Relaxed point defects in AgC2N3 (P3121)

Each is one defect in a periodic cell, named by the atoms that it adds and removes. Nearby atoms may have rearranged, and its site needn't be the most stable one. Unless it was free, the lattice is the bulk crystal's, which may come from another functional.

One interstitial C atom (Ag21C43N63, charge +3, atomic moments summing to 0.9 μB), loosely relaxed in r2SCAN+rVV10:
127
Lattice="-8.5366 2.9572 0 -6.8293 -5.9143 0 -1.7073 -2.9572 23.8001" pbc="T T T"
Ag -7.322 -0.863 -0.002
Ag -9.006 -3.599 0.108
C -14.108 -3.031 1.069
N -11.412 -4.384 1.439
N -6.035 -1.53 1.52
N -13.403 -1.912 1.597
N -9.656 -1.216 1.619
N -2.61 -1.279 1.689
N -7.983 -4.238 1.796
N -7.594 1.983 2.035
C -11.202 -4.663 2.567
C -12.975 -1.803 2.743
C -5.939 -1.747 2.681
C -9.448 -1.562 2.727
C -2.481 -1.571 2.819
C -7.729 -4.545 2.9
C -7.575 1.554 3.149
N -4.072 0.807 3.727
N -9.152 -2.103 3.849
N -12.382 -1.75 3.805
N -5.787 -2.188 3.864
N -7.327 -5.041 4.02
N -2.283 -2.069 3.989
N -7.623 0.893 4.2
C -10.962 -4.487 4.859
C -9.227 -1.557 5.013
C -5.763 -1.551 4.985
C -12.549 -1.323 5.02
C -2.359 -1.449 5.115
C -7.433 -4.45 5.167
C -7.555 1.412 5.394
N -11 -4.059 5.947
N -9.256 -1.203 6.128
N -5.734 -1.126 6.073
N -12.598 -1.017 6.141
N -2.391 -1.043 6.214
N -7.461 -4.038 6.261
N -14.339 -4.09 6.48
Ag -10.881 -3.216 7.835
Ag -5.668 -0.276 7.938
Ag -9.265 -5.96 8.004
Ag -9.257 -0.29 7.969
Ag -4.113 -3.2 8.074
Ag -7.49 -3.053 8.057
Ag -14.298 -3.065 8.272
N -10.94 -1.981 9.509
N -9.228 1.04 9.544
N -12.665 -4.929 9.559
N -9.27 -4.868 9.732
N -4.117 -1.953 9.748
N -7.527 -1.917 9.756
N -5.753 -4.736 9.872
C -10.911 -1.589 10.62
C -12.551 -4.525 10.657
C -9.169 1.435 10.651
C -9.203 -4.503 10.846
C -4.104 -1.578 10.862
C -7.524 -1.523 10.861
C -5.774 -4.41 11.001
N -10.813 -0.984 11.743
N -7.329 -6.835 11.775
N -12.361 -3.93 11.775
N -9.042 -3.955 11.995
N -4.017 -0.992 12.001
N -7.455 -0.927 11.996
N -5.711 -3.869 12.16
C -7.719 -7.273 12.915
C -12.821 -4.3 12.917
C -11.183 -1.398 12.902
C -9.506 -4.368 13.119
C -7.822 -1.392 13.132
C -4.411 -1.396 13.148
C -6.134 -4.334 13.278
N -7.978 -7.557 14.023
N -13.155 -4.51 14.019
N -11.445 -1.633 14.022
N -9.844 -4.618 14.215
N -8.08 -1.679 14.245
N -4.664 -1.63 14.278
N -6.434 -4.626 14.377
Ag -2.293 -2.083 15.647
Ag -14.15 -5.062 15.706
Ag -12.439 -2.201 15.743
Ag -9.245 -2.26 15.88
Ag -5.978 -2.022 15.864
Ag -7.518 -5.21 16.036
Ag -10.806 -5.15 15.951
N -3.266 -2.704 17.326
N -15.139 -5.602 17.401
N -13.393 -2.668 17.516
N -11.715 -5.682 17.714
N -10.066 -2.705 17.725
N -6.755 -2.644 17.693
N -8.392 -5.698 17.83
C -3.639 -2.797 18.431
C -8.714 0.157 18.487
C -13.771 -2.849 18.609
C -12.084 -5.799 18.82
C -10.434 -2.808 18.831
C -7.041 -2.821 18.813
C -8.746 -5.809 18.94
N -4.201 -2.912 19.58
N -9.293 -0.028 19.625
N -5.807 -6.052 19.734
N -12.654 -5.974 19.96
N -7.503 -3.096 19.989
N -10.996 -2.941 19.984
N -9.299 -5.915 20.098
C -3.633 -3.01 20.714
C -8.68 -0.086 20.746
C -13.864 -3.049 20.909
C -12.113 -5.937 21.117
C -10.43 -2.95 21.128
C -6.932 -2.934 21.11
C -8.746 -6.123 21.229
N -3.308 -3.132 21.842
N -15.095 -5.999 21.851
N -13.622 -3.035 22.068
N -6.565 -2.832 22.239
N -11.801 -5.906 22.254
N -10.097 -2.941 22.262
N -8.423 -6.326 22.354
Ag -1.876 -2.83 23.345
Ag -7.501 -1.122 23.538
Ag -12.327 -3.598 23.633
Ag -4.913 -3.491 23.59
Ag -6.658 -5.794 23.722
